Relaxed structures: Sc2Co3Cu4

In Sc2Co3Cu4, a fraction x of the Cu atoms was replaced by Au. Every composition used one cell of 9 atoms with 4 of these sites, and the atoms and the lattice relaxed.

Sc2Co3Cu4 (Fmmm), spin-polarized, relaxed in PBEsol (Quantum ESPRESSO):
{"group": "Fmmm", "cell": {"a": 4.602, "b": 8.173, "c": 12.274}, "sites": [["Co", "4a", 0, 0, 0], ["Co", "8e", 0.25, 0.25, 0], ["Cu", "16m", 0, 0.1628, 0.1724], ["Sc", "8i", 0, 0, 0.3742]]}

Sc2Co3Cu3Au (Cm), spin-polarized, unstable to distortion according to a learned potential, relaxed in PBEsol (Quantum ESPRESSO):
{"group": "Cm", "cell": {"a": 8.257, "b": 4.66, "c": 7.477, "beta": 122.83}, "sites": [["Au", "2a", 0.3372, 0, 0.3568], ["Co", "2a", 0.4972, 0.5, 0.9944], ["Co", "4b", 0.2474, 0.2514, 0.9945], ["Cu", "2a", 0.0021, 0, 0.3372], ["Cu", "2a", 0.1774, 0.5, 0.6661], ["Cu", "2a", 0.4932, 0.5, 0.656], ["Sc", "2a", 0.1201, 0.5, 0.2466], ["Sc", "2a", 0.3779, 0, 0.754]]}

Sc2Co3Cu2Au2 (Fmm2), spin-polarized, relaxed in PBEsol (Quantum ESPRESSO):
{"group": "Fmm2", "cell": {"a": 4.725, "b": 12.842, "c": 8.312}, "sites": [["Au", "8c", 0, 0.1767, 0.1621], ["Co", "4a", 0, 0, 0.9993], ["Co", "8d", 0.247, 0, 0.7502], ["Cu", "8c", 0, 0.1629, 0.839], ["Sc", "8c", 0, 0.1215, 0.4991]]}

Sc2Co3CuAu3 (Cm), spin-polarized, relaxed in PBEsol (Quantum ESPRESSO):
{"group": "Cm", "cell": {"a": 8.478, "b": 4.777, "c": 7.7, "beta": 122.18}, "sites": [["Au", "2a", 0.005, 0, 0.3479], ["Au", "2a", 0.1759, 0.5, 0.6561], ["Au", "2a", 0.3235, 0, 0.3387], ["Co", "2a", 0.4983, 0.5, 0.9952], ["Co", "4b", 0.2476, 0.2485, 0.9949], ["Cu", "2a", 0.0035, 0, 0.6761], ["Sc", "2a", 0.1157, 0.5, 0.2399], ["Sc", "2a", 0.383, 0, 0.7563]]}

Sc2Co3Au4 (Fmmm), spin-polarized, unstable to distortion according to a learned potential, relaxed in PBEsol (Quantum ESPRESSO):
{"group": "Fmmm", "cell": {"a": 4.824, "b": 8.618, "c": 13.25}, "sites": [["Au", "16m", 0, 0.1598, 0.1679], ["Co", "4a", 0, 0, 0], ["Co", "8e", 0.25, 0.25, 0], ["Sc", "8i", 0, 0, 0.379]]}
